Relaxed surfaces of IrRu2MgPt2O12 (Cmmm)

Miller indices refer to the conventional cell with roughly a = 6.4 Å, b = 6.4 Å, c = 9.4 Å. A slab's termination, or an adsorbate's site, needn't be the most stable one. Unless it was free, the lattice is the bulk crystal's, which may come from another functional.

A (010) slab (6 Ir, 6 Mg, 72 O, 12 Pt and 12 Ru atoms), relaxed in r2SCAN:
108
Lattice="6.3394 0 0 0 18.7731 0 0 0 23.2908" pbc="T T F"
O 0 4.693 7.124
O 0 14.08 7.124
O 0 1.543 7.263
O 0 7.843 7.263
O 0 10.93 7.263
O 0 17.23 7.263
O 1.938 3.133 8.206
O 4.402 3.133 8.206
O 1.938 6.254 8.206
O 4.402 6.254 8.206
O 1.938 12.519 8.206
O 4.402 12.519 8.206
O 1.938 15.64 8.206
O 4.402 15.64 8.206
Pt 3.17 1.604 8.338
Ru 0 3.155 8.264
Ru 0 6.232 8.264
Pt 3.17 7.783 8.338
Pt 3.17 10.99 8.338
Ru 0 12.542 8.264
Ru 0 15.618 8.264
Pt 3.17 17.169 8.338
Ir 0 0 8.44
O 1.928 0 8.376
O 4.412 0 8.376
Ir 0 9.387 8.44
O 1.928 9.387 8.376
O 4.412 9.387 8.376
Mg 3.17 4.693 8.472
Mg 3.17 14.08 8.472
O 0 4.693 9.521
O 0 14.08 9.521
O 0 1.61 9.638
O 0 7.776 9.638
O 0 10.997 9.638
O 0 17.163 9.638
O 3.17 4.693 10.444
O 3.17 14.08 10.444
O 3.17 1.572 10.475
O 3.17 7.814 10.475
O 3.17 10.959 10.475
O 3.17 17.201 10.475
O 1.232 0 11.645
Ir 3.17 0 11.645
O 5.107 0 11.645
Pt 0 1.608 11.645
O 1.266 3.135 11.645
Ru 3.17 3.142 11.645
O 5.074 3.135 11.645
Mg 0 4.693 11.645
Ru 3.17 6.245 11.645
O 1.266 6.251 11.645
O 5.074 6.251 11.645
Pt 0 7.778 11.645
O 1.232 9.387 11.645
Ir 3.17 9.387 11.645
O 5.107 9.387 11.645
Pt 0 10.995 11.645
O 1.266 12.522 11.645
Ru 3.17 12.528 11.645
O 5.074 12.522 11.645
Mg 0 14.08 11.645
O 1.266 15.638 11.645
Ru 3.17 15.631 11.645
O 5.074 15.638 11.645
Pt 0 17.165 11.645
O 3.17 1.572 12.816
O 3.17 4.693 12.847
O 3.17 7.814 12.816
O 3.17 10.959 12.816
O 3.17 14.08 12.847
O 3.17 17.201 12.816
O 0 1.61 13.653
O 0 7.776 13.653
O 0 10.997 13.653
O 0 17.163 13.653
O 0 4.693 13.77
O 0 14.08 13.77
Mg 3.17 4.693 14.818
Mg 3.17 14.08 14.818
Ir 0 0 14.851
O 1.928 0 14.915
O 4.412 0 14.915
Ir 0 9.387 14.851
O 1.928 9.387 14.915
O 4.412 9.387 14.915
Pt 3.17 1.604 14.953
Ru 0 3.155 15.026
Ru 0 6.232 15.026
Pt 3.17 7.783 14.953
Pt 3.17 10.99 14.953
Ru 0 12.542 15.026
Ru 0 15.618 15.026
Pt 3.17 17.169 14.953
O 1.938 3.133 15.085
O 4.402 3.133 15.085
O 1.938 6.254 15.085
O 4.402 6.254 15.085
O 1.938 12.519 15.085
O 4.402 12.519 15.085
O 1.938 15.64 15.085
O 4.402 15.64 15.085
O 0 1.543 16.028
O 0 7.843 16.028
O 0 10.93 16.028
O 0 17.23 16.028
O 0 4.693 16.167
O 0 14.08 16.167

A (010) slab with H2O added as an adsorbate (2 H, 6 Ir, 6 Mg, 73 O, 12 Pt and 12 Ru atoms, net moment 1.9 μB), relaxed in r2SCAN with the first 66 atoms held:
111
Lattice="6.3394 0 0 0 18.7731 0 0 0 23.2908" pbc="T T F"
O 0 4.693 5.874
O 0 14.08 5.874
O 0 1.543 6.013
O 0 7.843 6.013
O 0 10.93 6.013
O 0 17.23 6.013
O 1.938 3.133 6.956
O 4.402 3.133 6.956
Ru 0 3.155 7.014
Ru 0 6.232 7.014
O 1.938 6.254 6.956
O 4.402 6.254 6.956
Ru 0 12.542 7.014
O 1.938 12.519 6.956
O 4.402 12.519 6.956
Ru 0 15.618 7.014
O 1.938 15.64 6.956
O 4.402 15.64 6.956
O 1.928 0 7.126
O 4.412 0 7.126
Pt 3.17 1.604 7.088
Pt 3.17 7.783 7.088
O 1.928 9.387 7.126
O 4.412 9.387 7.126
Pt 3.17 10.99 7.088
Pt 3.17 17.169 7.088
Ir 0 0 7.19
Mg 3.17 4.693 7.222
Ir 0 9.387 7.19
Mg 3.17 14.08 7.222
O 0 4.693 8.271
O 0 14.08 8.271
O 0 1.61 8.388
O 0 7.776 8.388
O 0 10.997 8.388
O 0 17.163 8.388
O 3.17 1.572 9.225
O 3.17 4.693 9.194
O 3.17 7.814 9.225
O 3.17 10.959 9.225
O 3.17 14.08 9.194
O 3.17 17.201 9.225
O 1.232 0 10.395
Ir 3.17 0 10.395
O 5.107 0 10.395
Pt 0 1.608 10.395
O 1.266 3.135 10.395
Ru 3.17 3.142 10.395
O 5.074 3.135 10.395
Mg 0 4.693 10.395
Ru 3.17 6.245 10.395
O 1.266 6.251 10.395
O 5.074 6.251 10.395
Pt 0 7.778 10.395
O 1.232 9.387 10.395
Ir 3.17 9.387 10.395
O 5.107 9.387 10.395
Pt 0 10.995 10.395
O 1.266 12.522 10.395
Ru 3.17 12.528 10.395
O 5.074 12.522 10.395
Mg 0 14.08 10.395
O 1.266 15.638 10.395
Ru 3.17 15.631 10.395
O 5.074 15.638 10.395
Pt 0 17.165 10.395
O 3.163 1.573 11.567
O 3.169 4.694 11.597
O 3.145 7.808 11.56
O 3.141 10.957 11.625
O 3.164 14.089 11.589
O 3.16 17.201 11.567
O 0.012 1.606 12.404
O 0.05 7.748 12.394
O 0.038 10.984 12.402
O 0.014 17.166 12.403
O 0.026 4.669 12.516
O 0.04 14.075 12.486
Ir 0.015 0.001 13.605
Mg 3.183 4.674 13.569
Ir 0.024 9.344 13.591
O 4.446 9.337 13.57
Pt 3.215 10.942 13.649
Mg 3.181 14.065 13.559
Pt 3.186 1.593 13.708
Pt 3.195 7.748 13.691
O 1.954 9.354 13.685
O 4.438 12.506 13.664
Ru 0.03 12.573 13.676
Pt 3.187 17.162 13.7
O 1.943 18.768 13.676
O 4.428 18.768 13.667
Ru 0.016 3.146 13.775
O 1.953 3.119 13.839
O 4.418 3.121 13.83
Ru 0.023 6.215 13.776
O 4.425 6.224 13.815
O 1.962 12.478 13.781
Ru 0.018 15.649 13.763
O 1.955 15.636 13.833
O 4.419 15.633 13.814
O 1.962 6.23 13.876
O 0.013 1.539 14.784
O 0.005 7.822 14.79
O 0.01 14.065 14.845
O 0.011 17.219 14.796
O 0.012 4.68 14.916
O 6.292 10.917 14.925
H 5.427 10.887 15.396
O 3.503 10.957 15.596
H 2.874 10.344 15.995

A (010) slab with H2O added as an adsorbate (2 H, 6 Ir, 6 Mg, 73 O, 12 Pt and 12 Ru atoms), relaxed in r2SCAN with the first 66 atoms held:
111
Lattice="6.3394 0 0 0 18.7731 0 0 0 23.2908" pbc="T T F"
O 0 4.693 5.874
O 0 14.08 5.874
O 0 1.543 6.013
O 0 7.843 6.013
O 0 10.93 6.013
O 0 17.23 6.013
O 1.938 3.133 6.956
O 4.402 3.133 6.956
Ru 0 3.155 7.014
Ru 0 6.232 7.014
O 1.938 6.254 6.956
O 4.402 6.254 6.956
Ru 0 12.542 7.014
O 1.938 12.519 6.956
O 4.402 12.519 6.956
Ru 0 15.618 7.014
O 1.938 15.64 6.956
O 4.402 15.64 6.956
O 1.928 0 7.126
O 4.412 0 7.126
Pt 3.17 1.604 7.088
Pt 3.17 7.783 7.088
O 1.928 9.387 7.126
O 4.412 9.387 7.126
Pt 3.17 10.99 7.088
Pt 3.17 17.169 7.088
Ir 0 0 7.19
Mg 3.17 4.693 7.222
Ir 0 9.387 7.19
Mg 3.17 14.08 7.222
O 0 4.693 8.271
O 0 14.08 8.271
O 0 1.61 8.388
O 0 7.776 8.388
O 0 10.997 8.388
O 0 17.163 8.388
O 3.17 1.572 9.225
O 3.17 4.693 9.194
O 3.17 7.814 9.225
O 3.17 10.959 9.225
O 3.17 14.08 9.194
O 3.17 17.201 9.225
O 1.232 0 10.395
Ir 3.17 0 10.395
O 5.107 0 10.395
Pt 0 1.608 10.395
O 1.266 3.135 10.395
Ru 3.17 3.142 10.395
O 5.074 3.135 10.395
Mg 0 4.693 10.395
Ru 3.17 6.245 10.395
O 1.266 6.251 10.395
O 5.074 6.251 10.395
Pt 0 7.778 10.395
O 1.232 9.387 10.395
Ir 3.17 9.387 10.395
O 5.107 9.387 10.395
Pt 0 10.995 10.395
O 1.266 12.522 10.395
Ru 3.17 12.528 10.395
O 5.074 12.522 10.395
Mg 0 14.08 10.395
O 1.266 15.638 10.395
Ru 3.17 15.631 10.395
O 5.074 15.638 10.395
Pt 0 17.165 10.395
O 3.167 1.572 11.559
O 3.161 4.692 11.612
O 3.167 7.815 11.559
O 3.168 10.959 11.567
O 3.167 14.08 11.595
O 3.167 17.2 11.567
O 0.02 1.596 12.398
O 0.012 7.794 12.397
O 0 11.001 12.405
O 0.002 17.159 12.405
O 0.016 4.692 12.506
O 0 14.08 12.521
Ir 6.334 9.395 13.603
Mg 3.163 14.08 13.564
Ir 6.334 18.766 13.602
Pt 3.164 1.587 13.687
O 4.412 3.101 13.721
Ru 6.336 3.148 13.748
Mg 3.167 4.698 13.692
Ru 6.339 6.243 13.745
O 4.414 6.285 13.726
Pt 3.165 7.8 13.686
O 1.923 9.394 13.687
O 4.405 9.395 13.67
Pt 3.164 10.998 13.71
Pt 3.164 17.162 13.709
O 1.922 18.766 13.689
O 4.405 18.764 13.66
O 1.927 3.114 13.831
O 1.922 6.277 13.786
O 1.932 12.524 13.841
O 4.397 12.525 13.83
Ru 6.334 12.544 13.779
O 1.931 15.636 13.845
O 4.397 15.635 13.829
Ru 6.334 15.616 13.779
O 6.315 1.55 14.771
O 6.322 7.836 14.765
O 6.33 10.936 14.785
O 6.328 17.225 14.784
O 6.279 4.694 14.92
O 6.33 14.08 14.922
O 3.532 4.751 15.82
H 4.504 4.732 15.863
H 3.227 3.999 16.336

A (010) slab with NH3 added as an adsorbate (3 H, 6 Ir, 6 Mg, 1 N, 72 O, 12 Pt and 12 Ru atoms, net moment 0.6 μB), relaxed in r2SCAN with the first 66 atoms held:
112
Lattice="6.3394 0 0 0 18.7731 0 0 0 23.2908" pbc="T T F"
O 0 4.693 5.874
O 0 14.08 5.874
O 0 1.543 6.013
O 0 7.843 6.013
O 0 10.93 6.013
O 0 17.23 6.013
O 1.938 3.133 6.956
O 4.402 3.133 6.956
Ru 0 3.155 7.014
Ru 0 6.232 7.014
O 1.938 6.254 6.956
O 4.402 6.254 6.956
Ru 0 12.542 7.014
O 1.938 12.519 6.956
O 4.402 12.519 6.956
Ru 0 15.618 7.014
O 1.938 15.64 6.956
O 4.402 15.64 6.956
O 1.928 0 7.126
O 4.412 0 7.126
Pt 3.17 1.604 7.088
Pt 3.17 7.783 7.088
O 1.928 9.387 7.126
O 4.412 9.387 7.126
Pt 3.17 10.99 7.088
Pt 3.17 17.169 7.088
Ir 0 0 7.19
Mg 3.17 4.693 7.222
Ir 0 9.387 7.19
Mg 3.17 14.08 7.222
O 0 4.693 8.271
O 0 14.08 8.271
O 0 1.61 8.388
O 0 7.776 8.388
O 0 10.997 8.388
O 0 17.163 8.388
O 3.17 1.572 9.225
O 3.17 4.693 9.194
O 3.17 7.814 9.225
O 3.17 10.959 9.225
O 3.17 14.08 9.194
O 3.17 17.201 9.225
O 1.232 0 10.395
Ir 3.17 0 10.395
O 5.107 0 10.395
Pt 0 1.608 10.395
O 1.266 3.135 10.395
Ru 3.17 3.142 10.395
O 5.074 3.135 10.395
Mg 0 4.693 10.395
Ru 3.17 6.245 10.395
O 1.266 6.251 10.395
O 5.074 6.251 10.395
Pt 0 7.778 10.395
O 1.232 9.387 10.395
Ir 3.17 9.387 10.395
O 5.107 9.387 10.395
Pt 0 10.995 10.395
O 1.266 12.522 10.395
Ru 3.17 12.528 10.395
O 5.074 12.522 10.395
Mg 0 14.08 10.395
O 1.266 15.638 10.395
Ru 3.17 15.631 10.395
O 5.074 15.638 10.395
Pt 0 17.165 10.395
O 3.17 1.572 11.567
O 3.171 4.696 11.597
O 3.176 7.808 11.56
O 3.184 10.963 11.632
O 3.174 14.092 11.578
O 3.171 17.199 11.568
O 6.338 1.599 12.405
O 6.328 7.749 12.399
O 6.325 10.983 12.394
O 6.337 17.151 12.406
O 6.333 4.678 12.523
O 6.327 14.081 12.504
Mg 3.17 14.08 13.52
Mg 3.17 4.665 13.567
O 1.925 9.336 13.567
O 4.402 9.342 13.617
Ir 6.334 9.362 13.579
Pt 3.158 10.948 13.62
Ir 6.338 18.76 13.604
Pt 3.168 1.585 13.707
Pt 3.165 7.729 13.688
O 1.939 12.518 13.727
Ru 6.334 12.527 13.737
Pt 3.168 17.155 13.71
O 1.926 18.759 13.668
O 4.411 18.758 13.672
O 1.936 3.113 13.833
O 4.402 3.112 13.837
Ru 6.338 3.134 13.778
Ru 6.337 6.206 13.78
O 4.384 12.511 13.793
O 1.936 15.623 13.837
O 4.4 15.625 13.847
Ru 6.337 15.61 13.766
O 1.934 6.213 13.858
O 4.399 6.217 13.882
O 0.001 1.53 14.786
O 0.005 7.836 14.779
O 0.028 10.917 14.796
O 0.002 17.21 14.782
O 0.001 4.673 14.924
O 0.003 14.033 14.901
N 3.054 10.908 15.664
H 2.067 11.005 15.908
H 3.423 10.034 16.029
H 3.599 11.683 16.032
